Relaxed structures from a DFT study of B substituting for Si at the coincidence interface of tetragonal MoSi2(110) with Ta-terminated WC-type TaN(0001)

They can include metastable forms and reference structures, such as a clean host or a free molecule. Learned potentials proposed many of the starting structures, and made any amorphous part.

A periodic cell (BMo24N27Si47Ta36), relaxed in r2SCAN with the first 30 atoms held:
135
Lattice="9.0347 0 0 4.4959 7.8367 0 -0.1181 0.2051 24.6637" pbc="T T T"
Si 6.396 1.415 0.064
Si 6.456 6.654 0.063
N 3.025 5.264 20.648
N 9.002 5.301 20.585
N 1.533 2.676 20.651
N 4.552 2.669 20.668
N 7.564 2.652 20.658
N 6.036 5.262 20.691
N 4.522 7.891 20.704
N 7.547 7.896 20.689
N 10.575 7.888 20.663
Ta 10.449 4.485 22.004
Ta 9.118 1.787 22.111
Ta 3.07 1.867 22.112
Ta 4.491 4.326 22.139
Ta 7.537 4.374 22.051
Ta 9.072 7.039 22.062
Ta 12.073 6.965 22.113
Ta 6.097 1.79 22.206
Ta 6.049 6.993 22.217
Si 8.618 5.545 24.273
Si 1.763 1.58 24.407
Si 4.114 2.877 24.397
Si 8.509 3.006 24.384
Si 4.082 5.661 24.409
Si 10.723 6.897 24.375
Mo 4.014 0.326 24.519
Mo 8.524 0.362 24.508
Mo 10.94 4.186 24.495
Mo 6.291 4.3 24.497
Si 9.833 3.397 2.039
Si 0.77 0.783 2.086
Mo 3.04 2.077 2.095
Mo 7.564 2.104 2.097
Si 5.295 3.404 2.084
Si 3.032 4.691 2.063
Si 7.553 4.7 2.077
Mo 5.274 6.006 2.11
Mo 9.812 5.996 2.07
Si 12.056 7.314 2.089
Si 5.269 0.763 2.151
Si 7.565 7.322 2.153
Mo 4.175 0.119 4.377
Mo 8.688 0.125 4.365
Si 1.923 1.442 4.363
Si 6.446 1.44 4.378
Si 4.145 2.728 4.361
Si 8.681 2.732 4.375
Mo 6.423 4.042 4.36
Mo 10.94 4.043 4.359
Si 4.164 5.352 4.382
Si 8.697 5.351 4.361
Si 6.396 6.645 4.381
Si 10.921 6.641 4.353
Si 0.775 0.765 6.641
Mo 3.038 2.071 6.645
Mo 7.56 2.069 6.634
Si 5.296 3.384 6.62
Si 9.831 3.388 6.646
Si 3.014 4.679 6.649
Si 7.535 4.679 6.62
Mo 5.288 5.999 6.638
Mo 9.804 6.002 6.627
Si 12.073 7.307 6.648
Si 5.286 0.762 6.658
Si 7.555 7.316 6.658
Si 8.708 5.359 8.835
Mo 4.172 0.122 8.94
Mo 8.68 0.093 8.947
Si 6.426 1.413 8.909
Si 4.159 2.727 8.945
Si 8.677 2.708 8.912
Mo 6.414 4.016 8.866
Mo 10.931 4.043 8.899
Si 4.168 5.327 8.912
Si 6.412 6.647 8.923
Si 1.916 1.435 8.984
Si 10.95 6.645 8.96
Si 7.559 4.717 10.893
B 12.075 7.267 10.881
Mo 7.553 2.006 11.127
Mo 9.76 5.943 11.131
Mo 5.314 5.954 11.136
Mo 3.034 2.231 11.157
Si 5.39 3.36 11.221
Si 9.753 3.372 11.226
Si 3.002 4.891 11.238
Si 0.691 0.633 11.267
Si 5.464 0.571 11.262
Si 7.571 7.401 11.333
Ta 12.081 7.14 13.25
Ta 7.538 4.44 13.396
Ta 5.993 1.841 13.501
Ta 9.092 1.858 13.51
Ta 4.44 4.421 13.474
Ta 10.645 4.413 13.505
Ta 3.049 1.681 13.636
Ta 6.011 7.044 13.557
Ta 9.068 7.046 13.557
N 7.55 2.678 14.911
N 3.036 5.286 14.943
N 6.024 5.296 14.921
N 9.064 5.295 14.928
N 4.512 7.917 14.936
N 10.564 7.925 14.936
N 1.538 2.681 14.976
N 4.53 2.685 14.978
N 7.535 7.846 15.043
Ta 7.546 4.415 16.337
Ta 12.059 7.037 16.327
Ta 3.036 1.795 16.41
Ta 6.049 1.809 16.371
Ta 9.059 1.808 16.37
Ta 4.535 4.418 16.363
Ta 10.559 4.419 16.356
Ta 6.029 7.02 16.396
Ta 9.05 7.021 16.384
N 1.526 2.671 17.81
N 4.549 2.672 17.823
N 7.549 2.671 17.799
N 3.031 5.293 17.789
N 6.037 5.284 17.808
N 9.043 5.281 17.786
N 4.521 7.893 17.808
N 7.53 7.89 17.832
N 10.561 7.9 17.801
Ta 9.064 1.796 19.241
Ta 4.536 4.412 19.248
Ta 7.539 4.412 19.213
Ta 10.552 4.414 19.21
Ta 9.042 7.028 19.228
Ta 12.061 7.019 19.233
Ta 3.037 1.796 19.259
Ta 6.057 1.795 19.257
Ta 6.032 7.022 19.274

A periodic cell (BMo24N27Si47Ta36), relaxed in r2SCAN with the first 30 atoms held:
135
Lattice="9.0347 0 0 4.4959 7.8367 0 -0.1181 0.2051 24.6637" pbc="T T T"
Si 6.396 1.415 0.064
Si 6.456 6.654 0.063
N 3.025 5.264 20.648
N 9.002 5.301 20.585
N 1.533 2.676 20.651
N 4.552 2.669 20.668
N 7.564 2.652 20.658
N 6.036 5.262 20.691
N 4.522 7.891 20.704
N 7.547 7.896 20.689
N 10.575 7.888 20.663
Ta 10.449 4.485 22.004
Ta 9.118 1.787 22.111
Ta 3.07 1.867 22.112
Ta 4.491 4.326 22.139
Ta 7.537 4.374 22.051
Ta 9.072 7.039 22.062
Ta 12.073 6.965 22.113
Ta 6.097 1.79 22.206
Ta 6.049 6.993 22.217
Si 8.618 5.545 24.273
Si 1.763 1.58 24.407
Si 4.114 2.877 24.397
Si 8.509 3.006 24.384
Si 4.082 5.661 24.409
Si 10.723 6.897 24.375
Mo 4.014 0.326 24.519
Mo 8.524 0.362 24.508
Mo 10.94 4.186 24.495
Mo 6.291 4.3 24.497
Si 9.832 3.39 2.038
Si 0.769 0.776 2.083
Si 5.267 0.755 2.15
Mo 3.039 2.07 2.096
Mo 7.562 2.096 2.098
Si 5.294 3.397 2.085
Si 3.029 4.683 2.062
Si 7.55 4.692 2.076
Mo 5.272 5.999 2.11
Mo 9.809 5.988 2.07
Si 12.053 7.306 2.086
Si 7.563 7.315 2.153
Mo 4.171 0.104 4.378
Mo 8.685 0.111 4.364
Si 1.922 1.43 4.358
Si 6.443 1.427 4.375
Si 4.145 2.715 4.362
Si 8.677 2.719 4.374
Mo 6.42 4.028 4.362
Mo 10.935 4.029 4.36
Si 4.161 5.337 4.378
Si 8.689 5.334 4.354
Si 6.393 6.629 4.38
Si 10.911 6.623 4.356
Si 0.779 0.749 6.624
Mo 3.041 2.054 6.645
Mo 7.551 2.054 6.636
Si 5.301 3.367 6.63
Si 9.824 3.37 6.645
Si 3.01 4.654 6.646
Si 7.532 4.659 6.643
Mo 5.284 5.971 6.638
Mo 9.79 5.976 6.629
Si 12.07 7.288 6.62
Si 5.278 0.743 6.654
Si 7.55 7.29 6.654
Si 10.88 6.588 8.838
Mo 4.157 0.091 8.944
Mo 8.705 0.086 8.883
Si 6.426 1.391 8.908
Si 8.681 2.684 8.91
Mo 6.436 4.005 8.93
Mo 10.926 4.008 8.907
Si 4.168 5.308 8.909
Si 6.411 6.616 8.916
Si 1.92 1.408 8.96
Si 4.162 2.708 8.96
Si 8.645 5.289 8.951
B 7.505 4.597 10.881
Si 12.015 7.24 10.898
Mo 7.554 2.002 11.124
Mo 5.328 5.918 11.138
Mo 9.776 5.929 11.126
Si 0.793 0.669 11.227
Si 5.27 0.658 11.249
Mo 3.02 2.155 11.161
Si 9.645 3.42 11.241
Si 3.003 4.726 11.229
Si 5.48 3.396 11.258
Si 7.567 7.112 11.3
Ta 7.547 4.48 13.24
Ta 12.088 7.092 13.41
Ta 6.008 1.841 13.504
Ta 9.098 1.853 13.502
Ta 4.46 4.425 13.486
Ta 10.634 4.42 13.512
Ta 6.025 7.085 13.544
Ta 9.077 7.076 13.554
Ta 3.056 1.732 13.658
N 7.558 2.688 14.889
N 6.033 5.314 14.896
N 9.071 5.312 14.909
N 1.533 2.697 14.977
N 4.551 2.704 14.985
N 3.043 5.304 14.953
N 4.529 7.929 14.959
N 7.542 7.864 15.033
N 10.567 7.934 14.959
Ta 7.551 4.428 16.306
Ta 3.042 1.808 16.416
Ta 6.057 1.821 16.373
Ta 9.063 1.822 16.37
Ta 4.545 4.431 16.366
Ta 10.561 4.431 16.359
Ta 6.036 7.031 16.393
Ta 9.054 7.031 16.383
Ta 12.065 7.046 16.356
N 1.528 2.679 17.811
N 4.554 2.68 17.826
N 7.553 2.682 17.792
N 3.035 5.299 17.795
N 6.044 5.292 17.799
N 9.044 5.287 17.778
N 4.528 7.901 17.814
N 7.534 7.898 17.832
N 10.563 7.909 17.808
Ta 9.066 1.801 19.242
Ta 4.538 4.416 19.249
Ta 7.541 4.416 19.206
Ta 10.553 4.418 19.21
Ta 9.043 7.031 19.228
Ta 12.063 7.023 19.241
Ta 3.039 1.8 19.261
Ta 6.059 1.8 19.258
Ta 6.035 7.026 19.273

A periodic cell (BMo24N27Si47Ta36), relaxed in r2SCAN with the first 30 atoms held:
135
Lattice="9.0347 0 0 4.4959 7.8367 0 -0.1181 0.2051 24.6637" pbc="T T T"
Si 6.396 1.415 0.064
Si 6.456 6.654 0.063
N 3.025 5.264 20.648
N 9.002 5.301 20.585
N 1.533 2.676 20.651
N 4.552 2.669 20.668
N 7.564 2.652 20.658
N 6.036 5.262 20.691
N 4.522 7.891 20.704
N 7.547 7.896 20.689
N 10.575 7.888 20.663
Ta 10.449 4.485 22.004
Ta 9.118 1.787 22.111
Ta 3.07 1.867 22.112
Ta 4.491 4.326 22.139
Ta 7.537 4.374 22.051
Ta 9.072 7.039 22.062
Ta 12.073 6.965 22.113
Ta 6.097 1.79 22.206
Ta 6.049 6.993 22.217
Si 8.618 5.545 24.273
Si 1.763 1.58 24.407
Si 4.114 2.877 24.397
Si 8.509 3.006 24.384
Si 4.082 5.661 24.409
Si 10.723 6.897 24.375
Mo 4.014 0.326 24.519
Mo 8.524 0.362 24.508
Mo 10.94 4.186 24.495
Mo 6.291 4.3 24.497
Si 9.823 3.4 2.034
Si 0.762 0.788 2.079
Si 5.26 0.768 2.145
Mo 3.031 2.081 2.083
Mo 7.556 2.108 2.088
Si 5.285 3.407 2.077
Si 3.022 4.695 2.058
Si 7.543 4.703 2.072
Mo 5.263 6.01 2.1
Mo 9.801 5.999 2.055
Si 7.554 7.326 2.147
Si 12.045 7.317 2.08
Mo 8.671 0.134 4.345
Si 1.907 1.451 4.349
Mo 6.405 4.049 4.343
Mo 10.919 4.051 4.339
Si 8.674 5.356 4.341
Si 10.901 6.648 4.337
Mo 4.157 0.125 4.358
Si 6.428 1.448 4.367
Si 4.13 2.737 4.351
Si 8.662 2.74 4.366
Si 4.146 5.358 4.37
Si 6.379 6.652 4.371
Si 0.757 0.78 6.608
Si 5.258 0.781 6.632
Mo 3.01 2.095 6.613
Mo 7.527 2.082 6.619
Si 5.269 3.394 6.621
Si 9.801 3.397 6.634
Si 2.99 4.685 6.628
Si 7.503 4.687 6.608
Mo 5.261 6.002 6.612
Mo 9.779 6.003 6.594
Si 12.051 7.319 6.609
Si 7.524 7.328 6.652
Mo 4.109 0.121 8.834
Si 8.663 5.368 8.825
Si 10.847 6.656 8.822
Mo 8.684 0.125 8.861
Si 6.377 1.416 8.915
Si 1.889 1.454 8.93
Si 8.636 2.722 8.916
Mo 6.383 4.026 8.872
Mo 10.889 4.061 8.88
Si 4.143 5.337 8.884
Si 6.396 6.665 8.914
Si 4.134 2.712 8.97
Si 12.01 7.256 10.838
Si 7.527 4.768 10.898
Mo 5.305 5.963 11.13
Mo 9.79 6.025 11.129
Si 0.79 0.688 11.212
Mo 7.5 1.993 11.161
Mo 2.885 2.286 11.153
Si 5.344 3.302 11.221
Si 9.686 3.415 11.226
Si 3.006 4.804 11.233
Si 7.688 7.544 11.347
B 6.014 0.227 11.905
Ta 7.57 4.435 13.4
Ta 12.116 7.055 13.413
Ta 6.025 1.832 13.497
Ta 9.137 1.848 13.504
Ta 4.478 4.401 13.49
Ta 10.663 4.399 13.514
Ta 6.048 7.039 13.549
Ta 3.065 1.684 13.633
Ta 9.102 7.057 13.558
N 7.571 2.67 14.919
N 6.047 5.29 14.924
N 9.085 5.291 14.938
N 1.554 2.678 14.981
N 4.548 2.684 14.989
N 3.05 5.29 14.958
N 7.557 7.845 15.042
N 4.545 7.915 14.958
N 10.576 7.918 14.978
Ta 7.561 4.412 16.339
Ta 3.052 1.794 16.413
Ta 6.064 1.807 16.38
Ta 9.073 1.806 16.374
Ta 4.551 4.415 16.371
Ta 10.571 4.415 16.364
Ta 6.046 7.017 16.397
Ta 9.064 7.019 16.393
Ta 12.075 7.034 16.359
N 1.536 2.668 17.813
N 4.559 2.67 17.828
N 7.56 2.669 17.804
N 3.042 5.29 17.8
N 6.048 5.283 17.812
N 9.053 5.277 17.791
N 4.534 7.892 17.818
N 7.54 7.889 17.835
N 10.57 7.9 17.814
Ta 9.07 1.795 19.244
Ta 7.544 4.41 19.215
Ta 10.557 4.412 19.213
Ta 9.047 7.027 19.232
Ta 12.066 7.018 19.243
Ta 3.042 1.795 19.261
Ta 6.062 1.794 19.261
Ta 4.541 4.411 19.252
Ta 6.038 7.021 19.276

A periodic cell (BMo24N27Si47Ta36), relaxed in r2SCAN with the first 30 atoms held:
135
Lattice="9.0347 0 0 4.4959 7.8367 0 -0.1181 0.2051 24.6637" pbc="T T T"
Si 6.396 1.415 0.064
Si 6.456 6.654 0.063
N 3.025 5.264 20.648
N 9.002 5.301 20.585
N 1.533 2.676 20.651
N 4.552 2.669 20.668
N 7.564 2.652 20.658
N 6.036 5.262 20.691
N 4.522 7.891 20.704
N 7.547 7.896 20.689
N 10.575 7.888 20.663
Ta 10.449 4.485 22.004
Ta 9.118 1.787 22.111
Ta 3.07 1.867 22.112
Ta 4.491 4.326 22.139
Ta 7.537 4.374 22.051
Ta 9.072 7.039 22.062
Ta 12.073 6.965 22.113
Ta 6.097 1.79 22.206
Ta 6.049 6.993 22.217
Si 8.618 5.545 24.273
Si 1.763 1.58 24.407
Si 4.114 2.877 24.397
Si 8.509 3.006 24.384
Si 4.082 5.661 24.409
Si 10.723 6.897 24.375
Mo 4.014 0.326 24.519
Mo 8.524 0.362 24.508
Mo 10.94 4.186 24.495
Mo 6.291 4.3 24.497
Si 9.833 3.396 2.033
Si 0.772 0.784 2.078
Si 5.269 0.763 2.146
Mo 3.041 2.077 2.086
Mo 7.566 2.103 2.089
Si 5.295 3.403 2.079
Si 3.033 4.69 2.057
Si 7.553 4.699 2.068
Mo 5.273 6.006 2.102
Mo 9.812 5.995 2.058
Si 7.565 7.322 2.148
Si 12.056 7.313 2.08
Mo 8.691 0.125 4.349
Si 1.925 1.442 4.348
Mo 6.423 4.041 4.341
Mo 10.94 4.042 4.344
Si 8.693 5.347 4.337
Si 10.921 6.639 4.336
Mo 4.176 0.117 4.363
Si 6.448 1.44 4.367
Si 4.146 2.727 4.354
Si 8.682 2.732 4.366
Si 4.167 5.35 4.37
Si 6.398 6.643 4.372
Si 0.787 0.769 6.62
Si 5.284 0.766 6.637
Mo 3.042 2.071 6.63
Mo 7.554 2.082 6.614
Si 5.302 3.384 6.606
Si 9.83 3.38 6.638
Si 3.018 4.671 6.626
Si 7.534 4.675 6.604
Mo 5.296 5.983 6.617
Mo 9.796 5.996 6.593
Si 7.548 7.314 6.649
Si 12.086 7.312 6.614
Mo 8.686 0.096 8.82
Si 8.688 5.342 8.819
Si 10.892 6.615 8.783
Mo 4.178 0.109 8.92
Si 6.443 1.409 8.899
Si 4.166 2.728 8.91
Si 8.699 2.679 8.92
Mo 6.42 4.015 8.873
Mo 10.929 4.046 8.882
Si 4.172 5.335 8.895
Si 6.396 6.674 8.933
Si 1.916 1.431 9.035
Si 12.008 7.238 10.833
Si 7.57 4.708 10.9
Mo 3.145 2.232 11.136
Mo 9.767 5.945 11.104
Si 5.304 0.657 11.237
Mo 7.598 1.957 11.163
Si 9.783 3.32 11.226
Si 5.406 3.357 11.224
Si 2.993 4.765 11.226
Mo 5.293 5.975 11.158
Si 7.507 7.401 11.316
B 0.06 0.205 11.848
Ta 7.529 4.438 13.402
Ta 12.048 7.059 13.42
Ta 5.979 1.834 13.509
Ta 9.1 1.827 13.488
Ta 4.446 4.415 13.489
Ta 10.63 4.399 13.516
Ta 6.004 7.094 13.532
Ta 3.048 1.7 13.642
Ta 9.069 7.042 13.555
N 7.549 2.672 14.919
N 6.02 5.299 14.925
N 9.059 5.293 14.928
N 1.535 2.681 14.983
N 4.539 2.687 14.989
N 3.039 5.295 14.96
N 4.519 7.918 14.968
N 7.534 7.853 15.039
N 10.558 7.923 14.965
Ta 7.543 4.416 16.337
Ta 3.036 1.798 16.413
Ta 6.051 1.81 16.379
Ta 9.058 1.811 16.374
Ta 4.538 4.419 16.373
Ta 10.557 4.418 16.364
Ta 6.03 7.021 16.397
Ta 9.047 7.021 16.388
Ta 12.058 7.037 16.36
N 1.525 2.671 17.814
N 4.55 2.673 17.828
N 7.549 2.672 17.803
N 3.031 5.292 17.8
N 6.037 5.285 17.81
N 9.042 5.281 17.79
N 4.524 7.894 17.818
N 7.529 7.89 17.834
N 10.558 7.902 17.812
Ta 9.064 1.796 19.244
Ta 7.539 4.412 19.215
Ta 10.551 4.414 19.213
Ta 9.041 7.028 19.23
Ta 12.061 7.02 19.243
Ta 3.037 1.796 19.261
Ta 6.057 1.795 19.261
Ta 4.536 4.412 19.252
Ta 6.032 7.022 19.276

A periodic cell (BMo24N27Si47Ta36), relaxed in r2SCAN with the first 30 atoms held:
135
Lattice="9.0347 0 0 4.4959 7.8367 0 -0.1181 0.2051 24.6637" pbc="T T T"
Si 6.396 1.415 0.064
Si 6.456 6.654 0.063
N 3.025 5.264 20.648
N 9.002 5.301 20.585
N 1.533 2.676 20.651
N 4.552 2.669 20.668
N 7.564 2.652 20.658
N 6.036 5.262 20.691
N 4.522 7.891 20.704
N 7.547 7.896 20.689
N 10.575 7.888 20.663
Ta 10.449 4.485 22.004
Ta 9.118 1.787 22.111
Ta 3.07 1.867 22.112
Ta 4.491 4.326 22.139
Ta 7.537 4.374 22.051
Ta 9.072 7.039 22.062
Ta 12.073 6.965 22.113
Ta 6.097 1.79 22.206
Ta 6.049 6.993 22.217
Si 8.618 5.545 24.273
Si 1.763 1.58 24.407
Si 4.114 2.877 24.397
Si 8.509 3.006 24.384
Si 4.082 5.661 24.409
Si 10.723 6.897 24.375
Mo 4.014 0.326 24.519
Mo 8.524 0.362 24.508
Mo 10.94 4.186 24.495
Mo 6.291 4.3 24.497
Si 9.831 3.4 2.034
Si 0.77 0.787 2.077
Si 5.267 0.767 2.144
Mo 3.039 2.081 2.084
Mo 7.564 2.108 2.088
Si 5.293 3.407 2.078
Si 3.031 4.695 2.057
Si 7.551 4.704 2.068
Mo 5.271 6.009 2.101
Mo 9.81 5.999 2.056
Si 7.562 7.326 2.148
Si 12.054 7.317 2.082
Mo 8.685 0.132 4.348
Si 1.92 1.45 4.349
Si 4.142 2.735 4.349
Mo 6.418 4.049 4.343
Mo 10.935 4.051 4.339
Si 8.69 5.356 4.34
Si 10.916 6.647 4.337
Mo 4.172 0.124 4.359
Si 6.442 1.447 4.366
Si 8.678 2.74 4.364
Si 4.161 5.359 4.371
Si 6.392 6.651 4.369
Si 0.78 0.779 6.626
Si 5.279 0.778 6.648
Mo 3.031 2.092 6.615
Mo 7.558 2.083 6.611
Si 5.293 3.393 6.601
Si 9.827 3.397 6.626
Si 3.014 4.685 6.632
Si 7.529 4.687 6.606
Mo 5.285 6.007 6.624
Mo 9.8 6 6.597
Si 7.542 7.325 6.629
Si 12.075 7.322 6.61
Mo 4.188 0.153 8.833
Si 8.686 5.389 8.818
Si 10.894 6.639 8.831
Mo 8.704 0.126 8.889
Si 6.412 1.42 8.898
Si 4.15 2.743 8.916
Si 8.68 2.715 8.885
Mo 6.402 4.021 8.85
Mo 10.925 4.056 8.887
Si 4.168 5.352 8.908
Si 6.431 6.667 8.934
Si 1.94 1.421 8.986
Si 7.572 4.669 10.838
Si 11.984 7.317 10.904
Mo 7.541 2.022 11.129
Mo 9.708 5.956 11.129
Si 0.878 0.665 11.234
Mo 3.01 2.293 11.174
Si 5.381 3.348 11.209
Si 9.727 3.377 11.221
Si 2.993 4.799 11.23
Mo 5.345 5.948 11.16
Si 5.076 0.656 11.253
B 7.542 6.39 11.94
Ta 7.531 4.399 13.405
Ta 12.071 7.053 13.415
Ta 6.007 1.81 13.508
Ta 9.089 1.828 13.511
Ta 4.449 4.41 13.49
Ta 10.638 4.402 13.515
Ta 6.028 7.077 13.54
Ta 3.058 1.722 13.648
Ta 9.066 7.047 13.559
N 7.553 2.66 14.919
N 6.031 5.29 14.92
N 9.058 5.284 14.929
N 1.531 2.678 14.981
N 4.55 2.686 14.988
N 3.039 5.289 14.96
N 7.537 7.84 15.03
N 4.521 7.918 14.966
N 10.56 7.919 14.968
Ta 7.547 4.409 16.34
Ta 3.039 1.793 16.414
Ta 6.051 1.804 16.381
Ta 9.06 1.803 16.378
Ta 4.541 4.415 16.373
Ta 10.557 4.413 16.365
Ta 6.031 7.017 16.398
Ta 9.051 7.018 16.391
Ta 12.061 7.03 16.36
N 1.528 2.667 17.814
N 4.55 2.669 17.828
N 7.55 2.668 17.804
N 3.033 5.288 17.8
N 6.039 5.282 17.809
N 9.043 5.277 17.788
N 4.525 7.89 17.817
N 7.53 7.888 17.832
N 10.561 7.898 17.812
Ta 9.065 1.794 19.246
Ta 7.54 4.41 19.216
Ta 10.552 4.412 19.214
Ta 9.042 7.026 19.231
Ta 12.062 7.017 19.243
Ta 3.038 1.795 19.262
Ta 6.058 1.794 19.262
Ta 4.536 4.41 19.253
Ta 6.033 7.02 19.276

A periodic cell (BMo24N27Si47Ta36), relaxed in r2SCAN with the first 30 atoms held:
135
Lattice="9.0347 0 0 4.4959 7.8367 0 -0.1181 0.2051 24.6637" pbc="T T T"
Si 6.396 1.415 0.064
Si 6.456 6.654 0.063
N 3.025 5.264 20.648
N 9.002 5.301 20.585
N 1.533 2.676 20.651
N 4.552 2.669 20.668
N 7.564 2.652 20.658
N 6.036 5.262 20.691
N 4.522 7.891 20.704
N 7.547 7.896 20.689
N 10.575 7.888 20.663
Ta 10.449 4.485 22.004
Ta 9.118 1.787 22.111
Ta 3.07 1.867 22.112
Ta 4.491 4.326 22.139
Ta 7.537 4.374 22.051
Ta 9.072 7.039 22.062
Ta 12.073 6.965 22.113
Ta 6.097 1.79 22.206
Ta 6.049 6.993 22.217
Si 8.618 5.545 24.273
Si 1.763 1.58 24.407
Si 4.114 2.877 24.397
Si 8.509 3.006 24.384
Si 4.082 5.661 24.409
Si 10.723 6.897 24.375
Mo 4.014 0.326 24.519
Mo 8.524 0.362 24.508
Mo 10.94 4.186 24.495
Mo 6.291 4.3 24.497
Si 9.822 3.393 2.033
Si 0.759 0.78 2.079
Si 5.257 0.76 2.144
Mo 3.029 2.074 2.087
Mo 7.554 2.101 2.092
Si 5.283 3.4 2.077
Si 3.02 4.687 2.058
Si 7.54 4.696 2.07
Mo 5.262 6.002 2.102
Mo 9.8 5.992 2.06
Si 7.553 7.319 2.149
Si 12.044 7.31 2.079
Mo 8.666 0.118 4.347
Si 1.903 1.437 4.349
Si 4.125 2.722 4.349
Mo 6.4 4.034 4.348
Mo 10.916 4.035 4.347
Si 8.67 5.341 4.341
Si 10.897 6.633 4.336
Mo 4.152 0.112 4.365
Si 6.423 1.433 4.368
Si 8.657 2.725 4.366
Si 4.142 5.344 4.37
Si 6.373 6.637 4.371
Si 0.748 0.757 6.612
Si 5.253 0.759 6.648
Mo 3.012 2.064 6.632
Mo 7.529 2.053 6.618
Si 5.263 3.373 6.611
Si 9.797 3.377 6.626
Si 2.988 4.666 6.636
Si 7.494 4.663 6.619
Mo 5.25 5.993 6.62
Mo 9.769 5.994 6.597
Si 7.519 7.305 6.637
Si 12.045 7.299 6.605
Mo 6.391 4.013 8.825
Si 8.663 5.341 8.799
Si 10.87 6.618 8.823
Mo 4.129 0.094 8.927
Mo 8.666 0.093 8.887
Si 1.873 1.421 8.918
Si 6.373 1.427 8.92
Si 8.633 2.7 8.9
Mo 10.878 4.038 8.878
Si 4.141 5.294 8.914
Si 6.37 6.617 8.912
Si 4.122 2.725 8.984
Si 7.536 4.671 10.856
Si 11.982 7.252 10.907
Mo 2.881 2.12 11.102
Mo 9.75 5.948 11.117
Si 0.756 0.672 11.208
Mo 7.49 2.046 11.154
Si 9.701 3.38 11.22
Si 2.984 4.707 11.219
Mo 5.306 5.858 11.176
Si 5.216 0.725 11.262
Si 7.541 7.278 11.303
B 5.947 3.626 11.781
Ta 7.595 4.466 13.423
Ta 12.09 7.09 13.418
Ta 9.135 1.835 13.503
Ta 6.039 1.871 13.502
Ta 4.498 4.41 13.47
Ta 10.665 4.399 13.514
Ta 6.033 7.095 13.547
Ta 3.109 1.719 13.627
Ta 9.096 7.053 13.562
N 7.58 2.69 14.916
N 6.052 5.31 14.919
N 9.091 5.304 14.941
N 1.565 2.682 14.976
N 4.582 2.707 14.985
N 3.059 5.296 14.953
N 4.546 7.93 14.965
N 7.557 7.864 15.035
N 10.579 7.927 14.961
Ta 7.569 4.426 16.343
Ta 3.058 1.804 16.409
Ta 6.071 1.816 16.38
Ta 9.08 1.817 16.375
Ta 4.558 4.429 16.37
Ta 10.581 4.424 16.363
Ta 6.051 7.029 16.398
Ta 9.069 7.031 16.391
Ta 12.079 7.043 16.358
N 1.542 2.674 17.812
N 4.563 2.677 17.825
N 7.564 2.676 17.803
N 3.046 5.296 17.798
N 6.051 5.291 17.81
N 9.059 5.286 17.79
N 4.538 7.899 17.818
N 7.543 7.898 17.833
N 10.573 7.907 17.811
Ta 9.072 1.799 19.245
Ta 7.546 4.415 19.216
Ta 10.559 4.416 19.213
Ta 9.049 7.031 19.231
Ta 12.069 7.022 19.242
Ta 3.045 1.799 19.261
Ta 6.064 1.798 19.261
Ta 4.543 4.414 19.251
Ta 6.039 7.025 19.276
